Relaxed structures from a DFT study of the aqueous cleavage of the Si-O bond of Si((CH2)3NH2)(OH)2-OSiH3 (a cluster model of a low-k film or a silane's monolayer) by water; 3 further explicit waters

They can include metastable forms and fragments. Learned potentials proposed many of the starting structures.

The reactants' complex (3 C, 21 H, 1 N, 7 O and 2 Si atoms, singlet), relaxed in B3LYP-D4 in a continuum of water:
34
pbc="F F F"
N 0.757 1.384 1.466
C 2.08 1.414 0.778
C 1.963 1.273 -0.738
C 1.64 -0.143 -1.257
Si -0.088 -0.814 -1
O -0.522 -0.805 0.544
O -1.151 0.019 -1.965
O -0.09 -2.344 -1.646
Si 0.297 -3.907 -1.349
O -2.743 1.796 -0.562
O -0.894 3.514 0.51
O 0.769 -2.437 2.2
O -2.857 -0.033 1.393
H 0.868 1.433 2.484
H 0.221 0.496 1.224
H 2.689 0.601 1.201
H 2.557 2.369 1.039
H 2.936 1.592 -1.146
H 1.227 2.006 -1.113
H 2.354 -0.863 -0.816
H 1.826 -0.17 -2.345
H -3.499 -0.747 1.264
H -1.734 0.681 -1.528
H 0.06 -4.689 -2.587
H -0.542 -4.462 -0.257
H 1.725 -4.033 -0.961
H -3.597 2.094 -0.91
H -2.946 1.16 0.178
H -0.43 3.952 -0.22
H -1.594 2.968 0.074
H 0.265 -1.844 1.571
H 0.254 -3.255 2.235
H -1.971 -0.402 1.07
H 0.168 2.194 1.169

The products' complex (3 C, 21 H, 1 N, 7 O and 2 Si atoms, singlet), relaxed in B3LYP-D4 in a continuum of water:
34
pbc="F F F"
N -0.556 0.499 -1.704
C -1.718 0.096 -0.864
C -2.187 1.201 0.077
C -1.171 1.695 1.122
Si -0.506 0.436 2.317
O -1.663 -0.598 2.892
O 0.142 1.318 3.557
O 1.791 0.33 -0.379
Si 2.91 1.493 -0.314
O 0.185 -3.093 0.667
O 0.178 -1.642 -3.457
O 1.876 -2.144 -1.4
O 0.588 -0.576 1.649
H 0.355 0.552 -1.154
H -0.72 1.403 -2.162
H -1.415 -0.811 -0.322
H -2.533 -0.181 -1.546
H -3.085 0.816 0.587
H -2.527 2.053 -0.536
H -1.644 2.492 1.721
H -0.308 2.179 0.63
H -2.368 -0.23 3.444
H 0.632 0.849 4.249
H 4.266 1.009 -0.716
H 3.051 2.063 1.061
H 2.584 2.638 -1.218
H -0.723 -3.151 0.336
H 0.244 -2.2 1.088
H -0.485 -2.348 -3.497
H 0.814 -1.923 -2.745
H 1.316 -2.599 -0.732
H 1.932 -1.211 -1.05
H -0.386 -0.212 -2.448
H 1.128 -0.203 0.847

An intermediate (3 C, 21 H, 1 N, 7 O and 2 Si atoms, singlet), relaxed in B3LYP-D4 in a continuum of water:
34
pbc="F F F"
N 1.978 -0.655 -0.823
C 2.492 -0.772 0.571
C 1.542 -0.184 1.609
C 0.198 -0.933 1.783
Si -1.248 -0.39 0.68
O -1.06 0.974 -0.33
O -2.631 -1.37 0.687
O -2.015 0.69 1.907
Si -1.723 1.324 3.367
O 1.125 1.906 -1.713
O -1.388 -0.779 -3.262
O 0.543 0.89 -4.233
O -0.659 -1.34 -0.761
H 1.883 0.34 -1.127
H 2.595 -1.13 -1.49
H 2.658 -1.842 0.764
H 3.465 -0.262 0.602
H 1.382 0.886 1.392
H 2.1 -0.212 2.559
H 0.374 -2.013 1.632
H -0.11 -0.842 2.837
H -1.382 1.763 0.129
H -3.244 -1.096 1.384
H -1.809 0.31 4.457
H -0.372 1.949 3.46
H -2.729 2.381 3.662
H 0.953 1.646 -2.648
H 0.307 1.628 -1.235
H -2.249 -0.337 -3.227
H -1.155 -0.969 -2.307
H -0.19 0.294 -3.927
H 0.127 1.5 -4.86
H 1.007 -1.063 -0.905
H -0.77 -2.293 -0.633

An intermediate (3 C, 21 H, 1 N, 7 O and 2 Si atoms, singlet), relaxed in B3LYP-D4 in a continuum of water:
34
pbc="F F F"
N 2.804 -0.887 -1.081
C 3.283 -1.251 0.267
C 2.513 -0.552 1.388
C 1.021 -0.945 1.524
Si -0.225 0.022 0.501
O -1.79 -0.591 0.341
O 0.307 1.242 -0.546
O -0.709 1.169 1.701
Si -1.824 1.253 2.884
O -3.673 1.124 -0.729
O -1.633 1.817 -2.502
O -0.991 -0.664 -3.429
O 0.227 -1.199 -1.041
H 2.987 0.103 -1.265
H 3.318 -1.411 -1.791
H 3.168 -2.342 0.374
H 4.359 -1.026 0.377
H 2.624 0.542 1.278
H 3.035 -0.809 2.325
H 0.912 -2.024 1.323
H 0.722 -0.8 2.573
H -1.867 -1.364 -0.237
H 0.295 2.102 -0.097
H -1.434 2.328 3.833
H -3.175 1.578 2.353
H -1.927 -0.023 3.644
H -3.909 1.794 -0.069
H -3.053 0.517 -0.261
H -0.892 1.705 -1.865
H -0.198 -0.998 -1.915
H -1.782 -1.212 -3.542
H -2.431 1.681 -1.941
H 1.266 -1.118 -1.169
H -1.33 0.24 -3.202

A reactant or product on its own (3 C, 11 H, 1 N, 3 O and 1 Si atoms, singlet), relaxed in B3LYP-D4 in a continuum of water:
19
pbc="F F F"
N -1.631 1.107 -0.484
C -0.604 0.964 -1.536
C 0.173 -0.352 -1.443
C 1.202 -0.45 -0.295
Si 0.569 -0.608 1.442
O 1.787 -0.631 2.564
O -0.463 0.601 1.836
O -0.139 -2.1 1.546
H -2.371 0.415 -0.626
H -2.083 2.021 -0.558
H -1.06 1.034 -2.54
H 0.094 1.812 -1.441
H -0.545 -1.19 -1.39
H 0.706 -0.476 -2.4
H 1.85 -1.328 -0.468
H 1.875 0.426 -0.331
H 2.237 0.204 2.759
H -0.996 0.885 1
H -0.601 -2.333 2.365
